Relaxed structures from a DFT study of a C vacancy near the interface of SiO2 on 4H-SiC(11-20)

They can include metastable forms and reference structures, such as a clean host or a free molecule. Learned potentials proposed many of the starting structures, and made any amorphous part.

A periodic cell (C79H4O57Si106), relaxed in r2SCAN:
246
Lattice="10.6618 0 0 0 10.0772 0 0.455 0.5969 26.1351" pbc="T T T"
C 8.083 2.072 0.527
Si 2.756 0.119 0.634
C 2.811 2.039 0.599
C 1.045 9.453 0.645
C 6.349 9.494 0.614
Si 8.065 0.173 0.705
Si 4.546 5.162 0.721
C 4.516 7.054 0.661
C 10.022 7.175 0.712
Si 6.3 7.592 0.653
Si 1.002 2.545 0.796
Si 6.31 2.689 0.776
C 0.898 4.454 0.786
C 6.311 4.56 0.812
Si 9.896 5.299 0.773
Si 1.156 7.612 0.81
Si 9.022 2.661 2.148
Si 5.379 0.136 2.197
Si 3.686 2.654 2.196
C 3.668 4.534 2.242
C 7.23 7.071 2.203
Si 8.993 7.725 2.201
C 8.952 9.605 2.203
Si 0.102 10.019 2.175
C 0.136 1.916 2.311
C 5.444 2.02 2.274
C 9.013 4.567 2.261
Si 1.889 5.125 2.268
Si 7.229 5.188 2.299
C 1.956 6.985 2.302
Si 3.672 7.7 2.254
C 3.543 9.608 2.277
Si 0.924 7.768 3.631
C 8.13 2.071 3.732
C 9.855 7.079 3.748
C 6.349 9.61 3.732
Si 8.142 0.18 3.752
C 2.8 2.103 3.771
Si 1.01 2.674 3.809
Si 6.345 2.676 3.791
C 0.996 4.558 3.802
C 6.337 4.567 3.815
Si 4.565 5.203 3.779
Si 9.889 5.19 3.792
C 4.59 7.103 3.769
Si 6.363 7.726 3.757
Si 2.703 0.237 3.929
Si 5.482 0.182 5.299
Si 0.323 0.253 5.33
C 5.466 2.076 5.33
Si 3.689 2.721 5.315
Si 9.019 2.702 5.302
C 3.672 4.614 5.322
C 9.013 4.587 5.331
Si 7.241 5.221 5.332
Si 1.89 5.254 5.301
C 7.255 7.121 5.301
C 1.87 7.202 5.255
Si 9.038 7.746 5.295
Si 3.683 7.753 5.295
C 3.718 9.633 5.349
C 9.126 9.639 5.255
C 0.138 2.117 5.361
Si 8.191 0.19 6.825
C 8.141 2.081 6.844
C 4.579 7.127 6.834
C 9.918 7.13 6.842
Si 6.366 7.748 6.835
Si 1.03 7.766 6.847
C 6.4 9.636 6.828
Si 2.833 0.192 6.886
C 2.807 2.09 6.854
Si 1.035 2.736 6.882
Si 6.361 2.704 6.863
C 1.034 4.627 6.865
C 6.355 4.596 6.867
Si 4.579 5.234 6.856
Si 9.912 5.234 6.857
C 1.059 9.645 6.908
Si 0.151 0.204 8.416
Si 5.499 0.192 8.385
C 5.476 2.086 8.404
C 10.805 2.099 8.42
Si 3.698 2.712 8.391
Si 9.028 2.714 8.391
C 3.7 4.6 8.397
C 9.03 4.602 8.393
Si 1.927 5.242 8.403
Si 7.253 5.231 8.397
C 1.93 7.135 8.383
C 7.257 7.126 8.377
Si 3.709 7.751 8.379
Si 9.036 7.753 8.383
C 3.723 9.638 8.407
C 9.042 9.642 8.384
C 2.804 2.083 9.918
C 8.136 2.089 9.932
Si 6.36 2.71 9.948
C 1.042 4.605 9.946
C 6.372 4.599 9.94
Si 4.596 5.227 9.934
Si 9.928 5.233 9.925
C 4.604 7.121 9.905
C 9.934 7.129 9.919
Si 6.38 7.75 9.917
Si 1.045 7.757 9.929
C 6.37 9.639 9.929
Si 2.815 10.268 9.939
Si 8.144 10.27 9.924
Si 1.03 2.718 9.964
C 1.035 9.649 9.953
Si 3.684 2.703 11.45
C 7.293 7.127 11.447
Si 3.718 7.736 11.436
C 5.461 2.089 11.492
C 10.789 2.105 11.525
Si 9.018 2.715 11.472
C 3.709 4.585 11.47
C 9.048 4.603 11.462
Si 1.942 5.235 11.484
Si 7.27 5.23 11.472
C 1.942 7.128 11.461
Si 9.064 7.758 11.463
C 3.697 9.626 11.475
C 9.025 9.645 11.463
Si 5.461 10.274 11.468
Si 10.801 10.282 11.492
C 2.75 2.057 12.929
C 4.662 7.058 12.908
C 8.1 2.07 13.004
C 6.391 4.592 13.028
Si 4.61 5.181 13.015
Si 9.962 5.253 12.979
C 9.965 7.136 13.009
Si 1.085 7.766 13.018
Si 6.397 7.76 12.96
C 1.013 9.642 13.028
C 6.322 9.651 13.001
Si 8.1 10.249 12.998
Si 2.78 10.255 13.008
Si 1.033 2.748 13.078
Si 6.346 2.71 13.051
C 1.094 4.645 13.058
Si 3.867 7.7 14.406
Si 3.581 2.614 14.454
Si 8.987 2.753 14.454
C 9.048 4.632 14.488
Si 7.297 5.32 14.508
C 2.085 7.226 14.538
C 7.274 7.179 14.507
Si 9.033 7.723 14.537
C 3.733 9.541 14.498
C 9.002 9.579 14.48
Si 10.711 10.238 14.531
C 5.37 2.059 14.58
C 10.732 2.058 14.604
C 3.736 4.519 14.6
Si 2.003 5.347 14.609
Si 5.463 10.24 14.596
H 8.506 9.954 15.384
H 2.882 2.101 15.648
O 4.765 7.274 15.74
O 0.971 5.072 15.837
O 3.074 9.489 15.827
O 5.478 2.714 15.895
O 6.443 5.026 15.871
Si 10.026 5.332 15.928
O 9.713 6.943 15.863
O 0.574 9.486 15.883
O 6.211 9.479 15.85
O 0.343 2.448 16.016
O 8.454 2.362 15.973
Si 4.995 4.306 16.004
Si 6.301 7.83 15.977
Si 1.793 8.421 15.973
Si 9.684 2.822 16.959
O 9.608 4.444 17.232
O 4.35 4.632 17.437
O 6.935 7.478 17.431
O 1.658 7.604 17.35
O 9.667 2.076 18.357
Si 7.147 8.114 18.917
Si 4.531 4.256 18.991
Si 1.72 7.768 18.953
O 8.59 8.865 18.969
O 5.84 9.05 19.143
O 3.299 8.003 19.228
O 3.97 2.784 19.257
O 6.098 4.28 19.359
O 0.618 8.89 19.361
O 3.675 10.406 19.625
O 1.384 6.441 19.829
Si 9.299 2.093 19.927
O 3.728 5.281 19.921
Si 4.391 9.005 19.857
Si 9.818 9.186 19.999
O 7.171 7.061 20.137
Si 3.272 1.73 20.233
O 1.682 1.988 20.243
O 7.743 2.41 20.166
O 9.686 0.639 20.467
Si 6.855 3.659 20.65
O 10.14 3.186 20.762
Si 2.442 5.681 20.807
Si 0.969 2.959 21.323
O 7.724 4.836 21.315
O 1.719 4.385 21.427
O 9.683 8.365 21.375
O 4.592 8.629 21.414
Si 7.141 6.314 21.571
O 3.691 1.782 21.791
O 5.79 3.224 21.761
O 2.99 6.608 22.025
O 5.619 6.31 22.136
Si 4.395 7.344 22.378
Si 4.973 2.186 22.667
O 8.059 6.966 22.727
O 0.998 2.26 22.794
Si 8.939 8.313 22.8
O 5.864 0.892 22.974
O 7.952 9.546 23.12
Si 7.151 0.626 23.915
O 8.046 1.983 23.935
O 4.432 7.873 23.902
O 10.078 8.215 23.945
O 4.514 2.865 24.047
O 10.022 3.718 24.065
Si 0.839 3.077 24.179
O 2.201 3.971 24.354
O 7.565 4.516 24.433
Si 8.618 3.259 24.751
Si 3.616 3.626 25.135
Si 3.95 8.312 25.369
Si 10.261 8.927 25.372
O 0.944 9.886 25.415
O 6.432 10.432 25.371
O 4.292 5.058 25.54
Si 7.738 5.755 25.499
O 7.413 7.378 25.461
O 3.871 9.949 25.516
O 9.104 10.053 25.533
O 0.744 2.388 25.648
O 2.459 7.677 25.633
O 9.347 5.604 25.675
H 5.996 2.832 25.753
H 1.882 5.417 26.038

A periodic cell (C79H4O57Si106, charge +1, net moment 1 μB), relaxed in r2SCAN:
246
Lattice="10.6618 0 0 0 10.0772 0 0.455 0.5969 26.1351" pbc="T T T"
C 8.145 2.117 0.53
C 2.869 2.095 0.59
Si 1.121 7.853 0.601
C 6.501 9.519 0.614
Si 2.864 0.189 0.662
Si 8.212 0.217 0.679
Si 4.611 5.203 0.712
C 4.629 7.09 0.673
C 10.024 7.202 0.745
Si 6.402 7.624 0.678
Si 1.055 2.619 0.754
Si 6.368 2.729 0.768
C 0.945 4.513 0.773
C 6.371 4.597 0.821
Si 9.944 5.353 0.796
C 1.266 9.596 1.189
Si 9.028 2.753 2.147
Si 5.535 0.164 2.175
Si 3.734 2.695 2.168
C 3.706 4.578 2.238
Si 1.93 5.206 2.24
C 7.307 7.12 2.248
Si 3.738 7.711 2.231
Si 9.083 7.769 2.22
C 3.764 9.62 2.221
Si 0.1 0.268 2.26
C 0.14 2.101 2.289
C 5.496 2.051 2.265
C 9.047 4.63 2.288
Si 7.272 5.236 2.314
C 1.972 7.103 2.277
C 9.055 9.663 2.265
Si 2.96 0.219 3.75
C 2.818 2.071 3.742
C 8.157 2.099 3.733
C 6.399 9.626 3.748
Si 8.153 0.211 3.775
Si 1.042 2.718 3.801
Si 6.375 2.701 3.79
C 1.052 4.595 3.811
C 6.371 4.587 3.822
Si 4.6 5.214 3.782
Si 9.93 5.209 3.814
C 4.63 7.111 3.775
C 9.944 7.142 3.795
Si 1.081 7.523 3.792
Si 6.406 7.739 3.773
Si 5.508 0.186 5.297
C 0.161 2.079 5.329
C 5.488 2.073 5.324
Si 3.714 2.699 5.317
Si 9.031 2.71 5.301
C 3.713 4.586 5.322
C 9.045 4.596 5.342
Si 1.943 5.199 5.349
Si 7.262 5.221 5.346
C 7.281 7.118 5.32
Si 3.739 7.726 5.309
Si 9.05 7.742 5.336
C 3.705 9.62 5.306
C 9.052 9.634 5.303
Si 0.141 0.207 5.363
C 1.953 7.119 5.352
C 2.821 2.076 6.844
C 8.152 2.081 6.845
C 4.608 7.114 6.847
C 1.055 9.624 6.847
C 6.377 9.627 6.84
Si 2.829 0.187 6.859
Si 8.154 0.191 6.862
Si 1.048 2.703 6.885
Si 6.372 2.702 6.871
C 1.047 4.59 6.877
C 6.377 4.589 6.875
Si 4.604 5.218 6.869
Si 9.931 5.221 6.88
C 9.938 7.119 6.865
Si 1.047 7.734 6.883
Si 6.386 7.737 6.857
C 0.149 2.079 8.412
C 5.482 2.077 8.403
Si 3.706 2.701 8.397
Si 9.034 2.706 8.403
C 3.712 4.588 8.399
C 9.043 4.592 8.404
Si 1.938 5.22 8.422
Si 7.266 5.221 8.415
C 1.94 7.117 8.403
C 7.271 7.117 8.391
Si 3.718 7.737 8.389
Si 9.045 7.741 8.407
C 3.709 9.626 8.385
C 9.036 9.631 8.39
Si 0.146 10.267 8.41
Si 5.485 10.261 8.396
C 2.808 2.071 9.914
C 8.14 2.079 9.935
C 6.379 4.589 9.947
Si 4.603 5.217 9.945
Si 9.934 5.222 9.944
C 4.609 7.111 9.909
C 9.94 7.118 9.933
Si 1.049 7.742 9.947
Si 6.384 7.74 9.931
C 1.033 9.634 9.937
C 6.365 9.63 9.929
Si 2.812 10.257 9.934
Si 8.141 10.261 9.938
Si 1.034 2.704 9.97
Si 6.364 2.701 9.958
C 1.048 4.59 9.953
Si 3.718 7.726 11.444
C 5.462 2.08 11.494
C 10.79 2.093 11.522
Si 3.686 2.694 11.455
Si 9.02 2.705 11.483
C 3.712 4.575 11.473
C 9.05 4.592 11.471
Si 1.945 5.223 11.497
Si 7.272 5.22 11.486
C 1.943 7.117 11.47
C 7.294 7.117 11.453
Si 9.064 7.748 11.48
C 3.693 9.616 11.466
C 9.022 9.635 11.467
Si 5.458 10.265 11.474
Si 10.797 10.272 11.491
C 2.75 2.048 12.927
C 4.66 7.049 12.909
C 8.1 2.061 13.011
C 6.391 4.583 13.035
Si 4.61 5.172 13.025
Si 9.961 5.243 12.994
C 9.963 7.126 13.019
Si 1.082 7.756 13.029
Si 6.395 7.751 12.969
C 1.01 9.632 13.02
C 6.317 9.643 13.001
Si 2.776 10.247 13.007
Si 8.096 10.241 13.007
Si 1.033 2.739 13.081
Si 6.346 2.702 13.06
C 1.092 4.635 13.063
Si 3.859 7.693 14.407
Si 3.579 2.606 14.458
Si 8.988 2.743 14.468
C 9.045 4.622 14.5
Si 7.293 5.31 14.521
C 2.08 7.218 14.543
C 7.269 7.17 14.511
C 3.728 9.534 14.495
C 8.998 9.57 14.484
Si 10.707 10.231 14.53
C 10.734 2.05 14.603
C 5.367 2.053 14.583
C 3.732 4.51 14.603
Si 2.002 5.339 14.619
Si 9.028 7.714 14.551
Si 5.456 10.235 14.598
H 8.507 9.949 15.389
H 2.875 2.087 15.645
O 4.756 7.265 15.736
O 0.969 5.066 15.843
O 3.07 9.484 15.823
O 6.205 9.472 15.846
O 5.471 2.705 15.898
O 6.433 5.017 15.879
Si 10.024 5.322 15.942
O 9.707 6.933 15.873
O 0.571 9.479 15.878
O 8.468 2.344 15.987
O 0.356 2.44 16.008
Si 4.984 4.297 16.016
Si 6.289 7.824 15.974
Si 1.789 8.415 15.979
Si 9.704 2.806 16.969
O 9.613 4.427 17.242
O 4.318 4.622 17.438
O 6.915 7.471 17.422
O 1.643 7.603 17.354
O 9.723 2.058 18.365
Si 7.092 8.12 18.904
Si 4.499 4.246 18.995
Si 1.68 7.754 18.96
O 8.537 8.862 18.976
O 5.783 9.061 19.111
O 4.001 2.748 19.25
O 3.259 7.977 19.253
O 6.068 4.308 19.352
O 0.567 8.867 19.366
O 3.599 10.382 19.645
O 1.334 6.421 19.821
Si 9.301 2.076 19.924
O 3.661 5.234 19.936
Si 4.349 8.996 19.856
Si 9.769 9.164 20.005
O 7.743 2.428 20.095
O 7.072 7.052 20.104
Si 3.261 1.73 20.234
O 1.681 2.037 20.238
O 9.65 0.619 20.479
Si 6.854 3.662 20.61
O 10.113 3.158 20.802
Si 2.389 5.686 20.819
Si 0.955 2.969 21.339
O 7.695 4.849 21.295
O 9.611 8.328 21.373
O 4.59 8.624 21.412
O 1.66 4.412 21.48
Si 7.029 6.297 21.527
O 5.816 3.189 21.731
O 3.688 1.787 21.793
O 2.923 6.646 22.021
O 5.504 6.239 22.081
Si 4.35 7.342 22.369
Si 4.977 2.194 22.653
O 7.854 7.017 22.703
O 1.031 2.249 22.804
Si 8.83 8.286 22.776
O 5.849 0.901 23.019
O 7.975 9.606 23.124
Si 7.167 0.671 23.912
O 8.056 2.029 23.946
O 4.461 7.88 23.896
O 4.553 2.912 24.029
O 9.873 8.027 23.968
O 10.078 3.731 24.08
Si 0.888 3.073 24.178
O 2.232 3.994 24.373
O 7.619 4.562 24.436
Si 8.662 3.299 24.742
Si 3.67 3.678 25.116
O 1.101 9.325 25.241
Si 10.252 8.818 25.306
Si 4.031 8.315 25.381
O 6.514 10.452 25.401
O 4.357 5.098 25.535
Si 7.806 5.79 25.507
O 7.499 7.414 25.489
O 3.86 9.956 25.541
O 9.322 10.149 25.522
O 0.816 2.365 25.65
H 6.05 2.876 25.745
O 9.405 5.603 25.706
O 2.645 7.582 25.792
H 1.909 5.519 26.033

A periodic cell (C79H4O57Si106, charge +1, net moment 1 μB), relaxed in r2SCAN:
246
Lattice="10.6618 0 0 0 10.0772 0 0.455 0.5969 26.1351" pbc="T T T"
C 8.118 2.144 0.512
Si 2.829 0.194 0.569
C 2.84 2.116 0.559
C 6.45 9.547 0.613
Si 8.158 0.248 0.708
Si 1.043 2.693 0.731
Si 6.342 2.755 0.748
Si 4.583 5.222 0.706
C 4.565 7.109 0.66
C 10.067 7.259 0.735
Si 6.36 7.651 0.658
C 1.11 9.555 0.684
C 0.951 4.587 0.769
C 6.347 4.627 0.804
Si 9.931 5.391 0.771
Si 1.184 7.715 0.891
Si 5.474 0.181 2.147
Si 0.184 0.27 2.112
Si 9.02 2.765 2.117
C 0.133 2.119 2.227
C 5.468 2.067 2.24
Si 3.707 2.705 2.153
C 3.685 4.593 2.231
C 7.288 7.138 2.218
Si 3.734 7.74 2.247
Si 9.068 7.8 2.225
C 3.689 9.639 2.153
C 9.083 9.688 2.246
C 9.037 4.652 2.257
Si 1.912 5.206 2.294
Si 7.257 5.251 2.297
C 1.973 7.116 2.41
Si 2.816 0.224 3.66
C 2.796 2.087 3.716
C 8.141 2.105 3.704
C 6.369 9.634 3.71
Si 8.145 0.216 3.75
Si 1.016 2.698 3.776
Si 6.355 2.702 3.769
C 1.021 4.578 3.818
C 6.356 4.59 3.802
Si 4.585 5.217 3.777
Si 9.913 5.218 3.804
C 4.618 7.118 3.771
C 9.908 7.135 3.789
Si 6.39 7.747 3.761
Si 1.015 7.691 3.915
C 3.634 9.621 5.244
Si 5.455 0.181 5.26
C 0.147 2.014 5.293
C 5.465 2.068 5.3
Si 3.691 2.691 5.292
Si 9.02 2.685 5.28
C 3.693 4.579 5.309
C 9.028 4.577 5.325
Si 7.244 5.209 5.334
C 7.25 7.106 5.309
Si 3.703 7.727 5.306
Si 9.012 7.728 5.33
C 9.003 9.617 5.295
Si 1.918 5.19 5.35
C 1.934 7.087 5.386
Si 0.112 10.186 5.375
Si 2.797 0.171 6.835
Si 8.115 0.179 6.848
C 2.801 2.061 6.825
C 8.13 2.068 6.827
C 4.582 7.108 6.838
Si 6.356 7.728 6.846
C 6.333 9.618 6.814
Si 1.025 2.67 6.862
Si 6.349 2.689 6.853
C 1.021 4.56 6.869
C 6.355 4.578 6.861
Si 4.58 5.209 6.856
Si 9.91 5.203 6.867
C 9.914 7.103 6.856
Si 1.03 7.711 6.903
C 1.028 9.6 6.877
C 5.461 2.063 8.388
C 10.788 2.061 8.399
Si 3.685 2.685 8.38
Si 9.012 2.69 8.388
C 3.692 4.573 8.388
C 9.02 4.577 8.392
Si 1.916 5.196 8.415
Si 7.244 5.208 8.401
C 1.919 7.092 8.415
C 7.246 7.104 8.379
Si 3.694 7.722 8.384
Si 9.02 7.726 8.398
C 3.682 9.611 8.367
C 9.005 9.617 8.378
Si 5.457 10.247 8.38
Si 10.78 10.249 8.414
C 2.788 2.057 9.902
C 8.12 2.065 9.922
Si 6.344 2.687 9.943
C 1.027 4.572 9.947
C 6.359 4.576 9.935
Si 4.583 5.203 9.934
Si 9.914 5.207 9.932
C 4.589 7.097 9.903
C 9.918 7.103 9.925
Si 1.028 7.725 9.949
Si 6.363 7.727 9.922
C 1.01 9.618 9.939
C 6.341 9.617 9.915
Si 2.788 10.242 9.921
Si 8.117 10.247 9.928
Si 1.013 2.687 9.957
Si 3.667 2.679 11.443
C 7.276 7.104 11.446
Si 3.701 7.711 11.439
C 5.444 2.066 11.482
C 10.772 2.078 11.513
Si 9.001 2.691 11.47
C 3.694 4.561 11.465
C 9.032 4.578 11.46
Si 1.928 5.208 11.49
Si 7.254 5.207 11.474
C 1.926 7.102 11.47
Si 9.046 7.734 11.471
C 3.674 9.602 11.455
C 9.003 9.621 11.458
Si 5.439 10.251 11.463
Si 10.778 10.257 11.489
C 2.734 2.034 12.918
C 4.645 7.036 12.907
C 8.083 2.047 12.998
Si 6.329 2.688 13.047
C 6.376 4.571 13.025
Si 4.594 5.158 13.016
Si 9.947 5.231 12.982
C 9.949 7.114 13.011
Si 1.069 7.742 13.026
Si 6.38 7.738 12.964
C 0.995 9.619 13.019
C 6.301 9.63 12.992
Si 2.762 10.232 12.998
Si 8.079 10.227 12.997
Si 1.017 2.725 13.072
C 1.078 4.621 13.057
Si 3.564 2.593 14.449
Si 3.853 7.679 14.41
Si 8.971 2.731 14.452
C 9.033 4.61 14.487
Si 7.283 5.3 14.508
C 2.07 7.206 14.542
C 7.257 7.16 14.508
Si 9.016 7.702 14.541
C 3.717 9.521 14.488
C 8.983 9.558 14.476
Si 10.693 10.218 14.526
C 5.353 2.039 14.573
C 10.717 2.036 14.593
C 3.72 4.497 14.598
Si 1.989 5.326 14.614
Si 5.445 10.221 14.591
H 8.491 9.936 15.38
H 2.861 2.076 15.638
O 4.754 7.259 15.743
O 0.956 5.054 15.838
O 3.055 9.479 15.813
O 6.197 9.463 15.844
O 5.464 2.692 15.887
O 6.431 5.005 15.869
Si 10.01 5.312 15.93
O 9.697 6.923 15.863
O 0.555 9.465 15.876
O 8.445 2.335 15.97
O 0.334 2.432 15.999
Si 4.982 4.285 16.002
Si 6.291 7.816 15.984
Si 1.78 8.407 15.973
Si 9.678 2.8 16.952
O 9.593 4.42 17.23
O 4.347 4.619 17.435
O 6.938 7.48 17.437
O 1.658 7.603 17.357
O 9.684 2.051 18.348
Si 7.165 8.126 18.92
Si 4.555 4.28 18.994
Si 1.731 7.792 18.957
O 8.611 8.874 18.969
O 5.857 9.062 19.144
O 3.313 8.021 19.227
O 4.032 2.799 19.286
O 6.123 4.344 19.359
O 0.636 8.924 19.358
O 3.695 10.42 19.626
O 1.392 6.474 19.844
Si 9.314 2.107 19.916
O 3.737 5.304 19.912
Si 4.408 9.02 19.855
Si 9.836 9.208 19.998
O 7.762 2.453 20.146
Si 3.307 1.745 20.238
O 1.719 2.014 20.237
O 7.196 7.094 20.158
O 9.684 0.657 20.48
Si 6.884 3.705 20.638
O 10.164 3.204 20.738
Si 2.458 5.707 20.803
Si 0.991 2.987 21.3
O 7.752 4.867 21.332
O 1.733 4.413 21.425
O 9.721 8.39 21.382
O 4.611 8.647 21.417
Si 7.176 6.348 21.591
O 5.817 3.252 21.744
O 3.721 1.785 21.801
O 3.017 6.618 22.029
O 5.657 6.343 22.168
Si 4.416 7.363 22.378
Si 5.007 2.218 22.653
O 1.021 2.305 22.785
O 8.099 7.005 22.751
Si 8.987 8.35 22.809
O 5.907 0.936 22.995
O 8.01 9.59 23.142
Si 7.21 0.683 23.909
O 8.1 2.045 23.916
O 4.422 7.885 23.911
O 4.548 2.925 24.025
O 10.056 3.81 24.038
O 10.133 8.271 23.962
Si 0.87 3.16 24.14
O 2.231 4.057 24.335
O 7.602 4.583 24.43
Si 8.659 3.329 24.721
Si 3.655 3.705 25.093
Si 3.985 8.368 25.368
Si 10.325 8.994 25.379
O 3.906 10.011 25.45
O 6.519 10.509 25.39
O 4.331 5.13 25.521
Si 7.778 5.824 25.488
O 7.459 7.449 25.463
O 1.01 9.954 25.46
O 9.196 10.147 25.534
O 0.771 2.489 25.622
H 6.027 2.911 25.721
O 9.388 5.688 25.673
O 2.503 7.761 25.737
H 1.934 5.589 26.039

A periodic cell (C79H4O57Si106, charge +1, net moment 1 μB), relaxed in r2SCAN:
246
Lattice="10.6618 0 0 0 10.0772 0 0.455 0.5969 26.1351" pbc="T T T"
C 8.093 2.127 0.522
Si 2.789 0.165 0.628
C 2.81 2.076 0.582
C 6.4 9.523 0.609
Si 8.1 0.23 0.703
Si 1.011 2.648 0.745
Si 4.57 5.181 0.713
C 4.553 7.072 0.654
Si 6.344 7.626 0.657
Si 6.318 2.732 0.761
C 0.93 4.541 0.769
C 6.336 4.603 0.812
Si 9.917 5.362 0.778
C 10.048 7.228 0.75
C 1.083 9.522 0.836
Si 1.168 7.675 0.9
Si 8.996 2.757 2.132
Si 5.443 0.154 2.161
Si 3.681 2.648 2.177
C 3.681 4.535 2.242
C 7.277 7.119 2.224
Si 3.736 7.694 2.24
Si 9.054 7.785 2.234
C 3.664 9.596 2.188
C 8.989 9.67 2.232
Si 0.056 0.253 2.257
C 5.449 2.037 2.255
C 0.099 2.103 2.252
C 9.026 4.646 2.271
Si 1.914 5.146 2.278
Si 7.244 5.235 2.304
C 2.005 7.016 2.359
C 2.757 1.999 3.74
C 8.121 2.099 3.716
C 6.341 9.617 3.723
Si 2.837 0.09 3.757
Si 8.1 0.208 3.754
Si 1 2.686 3.79
Si 6.337 2.688 3.78
C 1.025 4.562 3.817
C 6.348 4.575 3.81
Si 4.577 5.188 3.782
Si 9.926 5.229 3.804
C 4.615 7.091 3.776
C 9.965 7.172 3.786
Si 1.139 7.668 3.843
Si 6.382 7.732 3.765
Si 5.468 0.168 5.288
Si 10.724 0.226 5.31
C 0.114 2.083 5.323
C 5.456 2.055 5.312
Si 3.674 2.66 5.299
Si 8.996 2.714 5.288
C 3.689 4.552 5.313
C 9.022 4.599 5.324
Si 1.922 5.179 5.349
Si 7.241 5.214 5.335
C 7.264 7.11 5.305
Si 3.724 7.703 5.324
Si 9.034 7.739 5.322
C 3.691 9.592 5.31
C 8.994 9.629 5.285
C 1.953 7.072 5.377
Si 2.797 0.166 6.842
C 2.789 2.056 6.837
C 8.122 2.074 6.832
C 4.599 7.089 6.849
C 1.016 9.614 6.792
C 6.349 9.614 6.83
Si 8.118 0.183 6.851
Si 1.018 2.69 6.876
Si 6.342 2.688 6.859
C 1.022 4.572 6.874
C 6.357 4.575 6.864
Si 4.582 5.194 6.861
Si 9.91 5.212 6.868
C 9.918 7.11 6.853
Si 1.03 7.72 6.873
Si 6.369 7.724 6.85
C 5.457 2.063 8.394
C 10.785 2.064 8.402
Si 3.68 2.684 8.386
Si 9.01 2.694 8.39
C 3.689 4.572 8.392
C 9.022 4.58 8.393
Si 1.916 5.207 8.413
Si 7.246 5.208 8.404
C 1.92 7.106 8.399
C 7.255 7.104 8.383
Si 3.699 7.72 8.384
Si 9.026 7.729 8.396
C 3.68 9.609 8.374
C 9.012 9.62 8.374
Si 5.458 10.246 8.384
Si 10.781 10.254 8.382
C 2.786 2.057 9.908
C 8.119 2.067 9.924
Si 6.343 2.688 9.947
C 1.029 4.577 9.946
C 6.36 4.576 9.937
Si 4.584 5.203 9.937
Si 9.916 5.21 9.932
C 4.591 7.097 9.905
C 9.923 7.106 9.923
Si 1.032 7.729 9.939
Si 6.366 7.727 9.924
C 1.012 9.621 9.916
C 6.344 9.617 9.918
Si 2.791 10.242 9.924
Si 8.12 10.249 9.925
Si 1.013 2.689 9.96
Si 3.668 2.68 11.447
C 7.278 7.105 11.448
Si 3.703 7.713 11.44
C 5.444 2.067 11.486
C 10.773 2.081 11.514
Si 9.002 2.693 11.471
C 3.695 4.562 11.468
C 9.034 4.58 11.46
Si 1.929 5.21 11.489
Si 7.256 5.208 11.476
C 1.928 7.105 11.464
Si 9.049 7.735 11.469
C 3.676 9.603 11.458
C 9.005 9.622 11.455
Si 5.441 10.252 11.466
Si 10.779 10.259 11.477
C 2.735 2.036 12.923
C 4.647 7.037 12.909
C 8.084 2.049 12.998
Si 6.33 2.689 13.05
C 6.377 4.572 13.027
Si 4.596 5.159 13.019
Si 9.948 5.232 12.983
C 9.951 7.115 13.01
Si 1.071 7.744 13.023
Si 6.382 7.739 12.966
C 0.996 9.62 13.009
C 6.303 9.63 12.995
Si 2.763 10.233 13
Si 8.082 10.229 12.996
Si 1.018 2.726 13.074
C 1.08 4.622 13.057
Si 3.856 7.68 14.412
Si 3.566 2.594 14.453
Si 8.972 2.732 14.452
C 9.035 4.611 14.488
Si 7.285 5.3 14.51
C 2.072 7.207 14.541
C 7.26 7.16 14.512
Si 9.018 7.703 14.541
C 3.718 9.522 14.491
C 8.986 9.558 14.474
Si 10.695 10.218 14.52
C 5.355 2.039 14.577
C 10.717 2.037 14.595
C 3.722 4.498 14.602
Si 1.99 5.326 14.614
Si 5.447 10.221 14.595
H 8.493 9.938 15.378
H 2.862 2.077 15.642
O 4.757 7.259 15.746
O 0.958 5.052 15.838
O 3.058 9.475 15.818
O 6.198 9.463 15.847
O 5.464 2.692 15.891
O 6.433 5.005 15.871
Si 10.012 5.312 15.931
O 9.7 6.923 15.863
O 0.559 9.464 15.869
O 8.441 2.337 15.969
O 0.33 2.428 16.004
Si 4.985 4.285 16.007
Si 6.293 7.816 15.99
Si 1.781 8.405 15.975
Si 9.673 2.8 16.954
O 9.592 4.42 17.23
O 4.354 4.616 17.443
O 6.939 7.48 17.445
O 1.656 7.602 17.36
O 9.666 2.054 18.351
Si 7.169 8.12 18.932
Si 4.557 4.27 19.001
Si 1.735 7.784 18.961
O 8.616 8.864 18.985
O 3.319 8.009 19.226
O 5.861 9.057 19.157
O 4.036 2.787 19.286
O 6.123 4.334 19.374
O 0.642 8.917 19.366
O 3.688 10.411 19.626
Si 9.307 2.104 19.922
O 3.737 5.289 19.922
O 1.397 6.467 19.85
Si 4.408 9.013 19.859
Si 9.844 9.204 20.01
Si 3.302 1.737 20.237
O 1.715 2.014 20.235
O 7.756 2.443 20.169
O 7.202 7.086 20.171
O 9.688 0.656 20.482
O 10.16 3.203 20.739
Si 6.876 3.696 20.658
Si 2.459 5.697 20.812
Si 0.986 2.98 21.304
O 1.729 4.406 21.438
O 7.746 4.857 21.351
O 9.738 8.395 21.399
O 4.603 8.643 21.421
Si 7.187 6.345 21.608
O 3.71 1.776 21.801
O 5.804 3.246 21.762
O 3.023 6.606 22.038
O 5.67 6.356 22.194
Si 4.416 7.363 22.388
Si 4.995 2.2 22.659
O 1.006 2.287 22.785
O 8.13 6.988 22.76
Si 9.001 8.346 22.824
O 5.894 0.912 22.982
O 7.995 9.567 23.143
Si 7.184 0.652 23.913
O 8.069 2.017 23.938
O 4.408 7.896 23.917
O 4.534 2.883 24.043
O 10.034 3.776 24.044
O 10.15 8.294 23.982
Si 0.85 3.129 24.149
O 2.217 4.016 24.346
O 7.583 4.561 24.435
Si 8.636 3.305 24.731
Si 3.636 3.66 25.11
Si 3.958 8.354 25.378
Si 10.29 8.983 25.424
O 6.461 10.467 25.38
O 4.312 5.087 25.533
Si 7.766 5.799 25.494
O 7.454 7.424 25.467
O 3.849 9.994 25.495
O 9.129 10.11 25.533
O 0.745 2.456 25.631
O 0.933 9.987 25.622
H 6.003 2.881 25.736
O 9.376 5.658 25.678
O 2.462 7.765 25.713
H 1.912 5.538 26.036
